Relaxed structures: Cu(001) on LiF(001) (rock salt structure)

The metal film is strained to fit the substrate, and the learned potential PET-MAD placed it. DFT then relaxed the substrate's upper half and the film's two nearest planes, with the rest of the film rigid.

The interface (44 Cu, 45 F and 45 Li atoms), relaxed in r2SCAN+rVV10:
134
Lattice="-8.4285 0 0 -2.8095 -8.4285 0 0 0 27.0294" pbc="T T F"
F -9.834 -7.022 5.5
F -7.024 -7.022 5.5
F -4.215 -7.022 5.5
F -7.024 -4.212 5.5
F -4.215 -4.212 5.5
F -1.405 -4.212 5.5
F -7.024 -1.403 5.5
F -4.215 -1.403 5.5
F -1.405 -1.403 5.5
Li -8.428 -8.426 5.559
Li -5.619 -8.426 5.559
Li -2.809 -8.426 5.559
Li -8.428 -5.616 5.559
Li -5.619 -5.616 5.559
Li -2.809 -5.616 5.559
Li -8.428 -2.807 5.559
Li -5.619 -2.807 5.559
Li -2.809 -2.807 5.559
F -8.428 -8.427 7.512
F -5.619 -8.427 7.512
F -2.809 -8.427 7.512
Li -9.833 -7.022 7.5
Li -7.023 -7.022 7.5
Li -4.214 -7.022 7.5
F -8.428 -5.617 7.512
F -5.619 -5.617 7.512
F -2.809 -5.617 7.512
Li -7.023 -4.212 7.5
Li -4.214 -4.212 7.5
Li -1.404 -4.212 7.5
F -8.428 -2.808 7.512
F -5.619 -2.808 7.512
F -2.809 -2.808 7.512
Li -7.023 -1.403 7.5
Li -4.214 -1.403 7.5
Li -1.404 -1.403 7.5
F -9.833 -7.024 9.497
F -7.024 -7.024 9.497
F -4.214 -7.024 9.497
Li -8.428 -5.619 9.497
Li -5.619 -5.619 9.497
Li -2.809 -5.619 9.497
F -7.024 -4.214 9.497
F -4.214 -4.214 9.497
F -1.405 -4.214 9.497
Li -8.428 -2.809 9.497
Li -5.619 -2.809 9.497
Li -2.809 -2.809 9.497
F -7.024 -1.405 9.497
F -4.214 -1.405 9.497
F -1.405 -1.405 9.497
Li -5.619 0 9.497
Li -2.809 0 9.497
Li 0 0 9.497
F -2.81 -8.425 11.475
Li -9.829 -7.019 11.482
Li -7.019 -7.025 11.481
Li -4.208 -7.022 11.493
F -8.428 -5.613 11.484
F -5.612 -5.615 11.487
F -2.808 -5.607 11.491
Li -7.026 -4.216 11.485
Li -4.216 -4.218 11.471
Li -1.408 -4.212 11.483
F -8.439 -2.813 11.483
F -5.621 -2.821 11.485
F -2.819 -2.82 11.491
Li -7.029 -1.405 11.48
Li -4.22 -1.41 11.482
Li -1.411 -1.405 11.48
F -5.618 0 11.474
F -2.809 -0.003 11.476
Li -11.231 -8.419 13.426
Li -8.41 -5.618 13.446
Li -8.452 -2.793 13.444
Li -5.652 -2.813 13.445
Li -5.615 -0.004 13.423
Li -2.805 -0.008 13.428
F -9.813 -7.009 13.47
F -7.002 -7.034 13.466
F -4.194 -7.024 13.467
Li -5.609 -5.639 13.454
Li -2.79 -5.62 13.463
F -7.031 -4.22 13.487
F -1.417 -4.198 13.528
Li -2.835 -2.804 13.458
F -7.043 -1.402 13.454
F -4.234 -1.422 13.468
F -1.427 -1.4 13.476
F -4.222 -4.231 13.569
Cu -4.232 -4.526 16.197
Cu -1.639 -3.776 16.224
Cu -8.583 -8.372 16.344
Cu -6.052 -7.603 16.291
Cu -3.5 -6.86 16.256
Cu -9.368 -6.1 16.288
Cu -6.81 -5.304 16.287
Cu -7.508 -2.996 16.305
Cu -4.96 -2.207 16.294
Cu -2.407 -1.459 16.266
Cu -8.298 -0.716 16.312
Cu -4.363 -8.368 17.99
Cu -10.257 -7.6 18.001
Cu -7.682 -6.83 18.001
Cu -5.117 -6.059 17.966
Cu -2.589 -5.301 17.954
Cu -8.457 -4.541 17.979
Cu -5.859 -3.772 17.975
Cu -3.314 -3.012 17.959
Cu -0.786 -2.25 17.983
Cu -6.647 -1.479 18.011
Cu -4.08 -0.707 18.002
Cu -8.571 -8.37 19.747
Cu -6.017 -7.603 19.747
Cu -3.462 -6.837 19.747
Cu -9.337 -6.071 19.747
Cu -6.783 -5.305 19.747
Cu -4.229 -4.538 19.747
Cu -1.675 -3.772 19.747
Cu -7.549 -3.006 19.747
Cu -4.995 -2.24 19.747
Cu -2.441 -1.474 19.747
Cu -8.315 -0.707 19.747
Cu -4.356 -8.37 21.528
Cu -10.231 -7.603 21.528
Cu -7.677 -6.837 21.528
Cu -5.123 -6.071 21.528
Cu -2.569 -5.305 21.528
Cu -8.443 -4.538 21.528
Cu -5.889 -3.772 21.528
Cu -3.335 -3.006 21.528
Cu -0.781 -2.24 21.528
Cu -6.655 -1.474 21.528
Cu -4.101 -0.707 21.528

The substrate's slab alone (45 F and 45 Li atoms), relaxed in r2SCAN+rVV10:
90
Lattice="-8.4285 0 0 -2.8095 -8.4285 0 0 0 27.0294" pbc="T T F"
F -9.834 -7.022 5.5
F -7.024 -7.022 5.5
F -4.215 -7.022 5.5
F -7.024 -4.212 5.5
F -4.215 -4.212 5.5
F -1.405 -4.212 5.5
F -7.024 -1.403 5.5
F -4.215 -1.403 5.5
F -1.405 -1.403 5.5
Li -8.428 -8.426 5.559
Li -5.619 -8.426 5.559
Li -2.809 -8.426 5.559
Li -8.428 -5.616 5.559
Li -5.619 -5.616 5.559
Li -2.809 -5.616 5.559
Li -8.428 -2.807 5.559
Li -5.619 -2.807 5.559
Li -2.809 -2.807 5.559
F -8.428 -8.427 7.512
F -5.619 -8.427 7.512
F -2.809 -8.427 7.512
Li -9.833 -7.022 7.5
Li -7.023 -7.022 7.5
Li -4.214 -7.022 7.5
F -8.428 -5.617 7.512
F -5.619 -5.617 7.512
F -2.809 -5.617 7.512
Li -7.023 -4.212 7.5
Li -4.214 -4.212 7.5
Li -1.404 -4.212 7.5
F -8.428 -2.808 7.512
F -5.619 -2.808 7.512
F -2.809 -2.808 7.512
Li -7.023 -1.403 7.5
Li -4.214 -1.403 7.5
Li -1.404 -1.403 7.5
F -9.833 -7.024 9.497
F -7.024 -7.024 9.497
F -4.214 -7.024 9.497
Li -8.428 -5.619 9.497
Li -5.619 -5.619 9.497
Li -2.809 -5.619 9.497
F -7.024 -4.214 9.497
F -4.214 -4.214 9.497
F -1.405 -4.214 9.497
Li -8.428 -2.809 9.497
Li -5.619 -2.809 9.497
Li -2.809 -2.809 9.497
F -7.024 -1.405 9.497
F -4.214 -1.405 9.497
F -1.405 -1.405 9.497
Li -5.619 0 9.497
Li -2.809 0 9.497
Li 0 0 9.497
Li -9.836 -7.027 11.489
Li -7.027 -7.027 11.489
Li -4.217 -7.027 11.489
F -8.431 -5.622 11.477
F -5.622 -5.622 11.477
F -2.812 -5.622 11.477
Li -7.027 -4.217 11.489
Li -4.217 -4.217 11.489
Li -1.407 -4.217 11.489
F -8.431 -2.812 11.477
F -5.622 -2.812 11.477
F -2.812 -2.812 11.477
Li -7.027 -1.408 11.489
Li -4.217 -1.408 11.489
Li -1.408 -1.408 11.489
F -5.622 -0.003 11.477
F -2.812 -0.003 11.477
F -0.003 -0.003 11.477
Li -8.433 -5.621 13.426
Li -5.623 -5.621 13.426
Li -2.814 -5.621 13.426
Li -8.433 -2.811 13.426
Li -5.623 -2.811 13.426
Li -2.814 -2.811 13.426
Li -5.623 -0.002 13.426
Li -2.814 -0.002 13.426
Li -0.004 -0.002 13.426
F -9.835 -7.03 13.485
F -7.026 -7.03 13.485
F -4.216 -7.03 13.485
F -7.026 -4.221 13.485
F -4.216 -4.221 13.485
F -1.407 -4.221 13.485
F -7.026 -1.411 13.485
F -4.216 -1.411 13.485
F -1.407 -1.411 13.485

The strained film alone (44 Cu atoms), relaxed in r2SCAN+rVV10:
44
Lattice="-8.4285 0 0 -2.8095 -8.4285 0 0 0 27.0294" pbc="T T F"
Cu -8.56 -8.377 15.849
Cu -6.006 -7.611 15.849
Cu -3.452 -6.844 15.849
Cu -9.326 -6.078 15.849
Cu -6.772 -5.312 15.849
Cu -4.218 -4.546 15.849
Cu -1.664 -3.78 15.849
Cu -7.538 -3.013 15.849
Cu -4.984 -2.247 15.849
Cu -2.43 -1.481 15.849
Cu -8.304 -0.715 15.849
Cu -4.345 -8.377 17.559
Cu -10.22 -7.611 17.559
Cu -7.666 -6.845 17.559
Cu -5.112 -6.078 17.559
Cu -2.558 -5.312 17.559
Cu -8.432 -4.546 17.559
Cu -5.878 -3.78 17.559
Cu -3.324 -3.013 17.559
Cu -0.77 -2.247 17.559
Cu -6.644 -1.481 17.559
Cu -4.09 -0.715 17.559
Cu -8.559 -8.377 19.323
Cu -6.005 -7.61 19.323
Cu -3.451 -6.844 19.323
Cu -9.325 -6.078 19.323
Cu -6.771 -5.312 19.323
Cu -4.217 -4.545 19.323
Cu -1.663 -3.779 19.323
Cu -7.537 -3.013 19.323
Cu -4.983 -2.247 19.323
Cu -2.429 -1.48 19.323
Cu -8.303 -0.714 19.323
Cu -4.345 -8.377 21.103
Cu -10.219 -7.61 21.103
Cu -7.665 -6.844 21.103
Cu -5.111 -6.078 21.103
Cu -2.557 -5.312 21.103
Cu -8.431 -4.545 21.103
Cu -5.877 -3.779 21.103
Cu -3.323 -3.013 21.103
Cu -0.769 -2.247 21.103
Cu -6.643 -1.48 21.103
Cu -4.089 -0.714 21.103
